Relaxed structures: P63mc CdS(11-20) on I-42d SiO2(110)

1 cell of CdS(11-20) on 2 of SiO2(110), with [0001] along [1-10]; the film is strained by +2.2% and +1.6% in the plane and −2.0% along its normal. The learned potential PET-MAD placed the film on the substrate, for up to three pairs of terminations. DFT then relaxed up to 6 Å on each side of the interface, with the rest of the substrate held and the rest of the film rigid, and the same atoms of each slab alone.

The strained slab of P63mc CdS(11-20) alone (18 Cd and 18 S atoms), relaxed in r2SCAN+rVV10:
36
Lattice="4.7502 5.0174 0 -5.2997 5.0174 0 0 0 30.24" pbc="T T F"
S -0.636 5.08 6.898
S -0.131 9.363 6.901
Cd -2.584 3.725 7.513
Cd -1.378 7.341 7.508
Cd 0.125 0.736 8.96
S 1.934 2.582 9.046
Cd 0.789 4.862 8.952
S 2.536 6.77 9.045
S -0.736 5.093 11.036
S -0.106 9.256 11.037
Cd -2.508 3.236 11.107
Cd -1.862 7.384 11.103
Cd 0.13 0.697 13.086
S 1.883 2.568 13.085
Cd 0.753 4.866 13.086
S 2.533 6.71 13.086
Cd -2.52 3.206 15.119
S -0.767 5.077 15.118
Cd -1.897 7.374 15.119
S -0.117 9.219 15.119
Cd 0.13 0.697 17.152
S 1.883 2.568 17.151
Cd 0.753 4.866 17.151
S 2.533 6.71 17.152
Cd -2.509 3.234 19.134
Cd -1.864 7.381 19.134
S -0.738 5.09 19.204
S -0.108 9.251 19.203
S 1.93 2.579 21.193
S 2.535 6.766 21.197
Cd 0.126 0.727 21.282
Cd 0.786 4.859 21.286
Cd -2.582 3.714 22.737
Cd -1.387 7.338 22.732
S -0.638 5.077 23.342
S -0.132 9.355 23.341
